Relaxed point defects in Na2ZnTiS4 (I-4)

Each is one defect in a periodic cell, named by the atoms that it adds and removes. Nearby atoms may have rearranged, and its site needn't be the most stable one. Unless it was free, the lattice is the bulk crystal's, which may come from another functional.

One interstitial Cu atom (CuNa12S24Ti6Zn6, net moment 1 μB), relaxed in r2SCAN with the lattice free:
49
Lattice="0.0002 -0.0002 9.761 -3.3319 -9.5504 -4.8806 15.5631 9.9128 14.6413" pbc="T T T"
Na -0.19 -6.332 -0.53
Ti -3.269 -9.487 0.022
S 1.737 -4.815 0.884
S -2.026 -7.847 1.041
Na -0.068 -3.177 2.252
Zn 2.994 -0.081 2.372
S -1.594 -5.111 3.644
S 1.458 -1.243 3.644
Ti -0.198 -6.418 4.903
Na 2.75 -3.197 5.176
S 4.912 -1.5 5.756
S -1.441 -8.058 5.921
S 0.952 -5.004 6.295
Zn 6.048 -2.996 7.083
Na 3.186 0.107 7.223
Zn 6.086 3.238 7.231
Zn -0.068 -3.177 7.342
Na 9.035 0.307 7.659
S 1.77 -2.059 8.344
S 4.778 -4.369 8.548
S 7.318 -1.623 8.548
S 7.602 4.508 8.483
S 4.66 1.998 8.552
Na 0.055 -0.023 9.232
Ti 9.228 3.452 9.619
Ti 3.123 -3.265 9.705
Cu 6.048 -2.996 9.951
Na 5.962 0.289 10.388
S 10.516 5.059 10.636
S 8.162 1.888 10.852
S 4.295 -1.884 11.097
Zn 9.342 0.32 12.112
Na 12.242 3.451 12.103
Na 6.393 3.251 12.54
Na 6.048 -2.996 13.113
S 4.747 1.141 13.092
S 13.658 5.618 13.224
S 7.825 -0.95 13.363
S 10.768 1.56 13.432
Ti 6.2 0.106 14.499
Ti 12.305 6.823 14.586
Na 9.466 3.27 15.269
S 13.691 8.373 15.525
S 7.266 1.67 15.733
S 11.132 5.442 15.978
Zn 12.434 3.639 17.013
S 10.681 2.417 17.973
Na 12.678 6.755 19.817
S 14.476 8.562 20.937
